Relaxed structures: Ti4NbC3N2

In Ti4NbC3N2, every Ti atom was replaced by Si, Zr, Ru or Hf. Each began in the structure of Ti4NbC3N2, and the atoms and the lattice relaxed within its symmetry.

Ti4NbC3N2 (R-3m), relaxed in PBEsol (VASP):
{"group": "R-3m", "cell": {"a": 3.035, "c": 37.226}, "sites": [["C", "3b", 0, 0, 0.5], ["C", "6c", 0, 0, 0.2977], ["N", "6c", 0, 0, 0.1008], ["Nb", "3a", 0, 0, 0], ["Ti", "6c", 0, 0, 0.1991], ["Ti", "6c", 0, 0, 0.4011]]}

Si4NbC3N2 (R-3m), unstable to distortion according to a learned potential, relaxed in PBEsol (VASP):
{"group": "R-3m", "cell": {"a": 2.886, "c": 37.209}, "sites": [["C", "3b", 0, 0, 0.5], ["C", "6c", 0, 0, 0.2898], ["N", "6c", 0, 0, 0.1073], ["Nb", "3a", 0, 0, 0], ["Si", "6c", 0, 0, 0.1976], ["Si", "6c", 0, 0, 0.3995]]}

Zr4NbC3N2 (R-3m), relaxed in PBEsol (VASP):
{"group": "R-3m", "cell": {"a": 3.241, "c": 39.628}, "sites": [["C", "3b", 0, 0, 0.5], ["C", "6c", 0, 0, 0.3014], ["N", "6c", 0, 0, 0.0988], ["Nb", "3a", 0, 0, 0], ["Zr", "6c", 0, 0, 0.1999], ["Zr", "6c", 0, 0, 0.398]]}

Ru4NbC3N2 (R-3m), unstable to distortion according to a learned potential, relaxed in PBEsol (VASP):
{"group": "R-3m", "cell": {"a": 3.136, "c": 35.77}, "sites": [["C", "3b", 0, 0, 0.5], ["C", "6c", 0, 0, 0.2945], ["N", "6c", 0, 0, 0.1062], ["Nb", "3a", 0, 0, 0], ["Ru", "6c", 0, 0, 0.1951], ["Ru", "6c", 0, 0, 0.3946]]}

Hf4NbC3N2 (R-3m), relaxed in PBEsol (VASP):
{"group": "R-3m", "cell": {"a": 3.206, "c": 39.175}, "sites": [["C", "3b", 0, 0, 0.5], ["C", "6c", 0, 0, 0.3005], ["Hf", "6c", 0, 0, 0.1996], ["Hf", "6c", 0, 0, 0.3983], ["N", "6c", 0, 0, 0.0992], ["Nb", "3a", 0, 0, 0]]}

Ru4NbC3N2 (R-3m), held on the lattice of Ti4NbC3N2, relaxed in r2SCAN (VASP):
{"group": "R-3m", "cell": {"a": 3.059, "c": 37.545}, "sites": [["C", "3b", 0, 0, 0.5], ["C", "6c", 0, 0, 0.2962], ["N", "6c", 0, 0, 0.1053], ["Nb", "3a", 0, 0, 0], ["Ru", "6c", 0, 0, 0.1972], ["Ru", "6c", 0, 0, 0.3938]]}

Ru4NbC3N2 (R-3m), held on the lattice of Ti4NbC3N2, relaxed in PBEsol (VASP):
{"group": "R-3m", "cell": {"a": 3.035, "c": 37.226}, "sites": [["C", "3b", 0, 0, 0.5], ["C", "6c", 0, 0, 0.2964], ["N", "6c", 0, 0, 0.1052], ["Nb", "3a", 0, 0, 0], ["Ru", "6c", 0, 0, 0.1973], ["Ru", "6c", 0, 0, 0.3942]]}
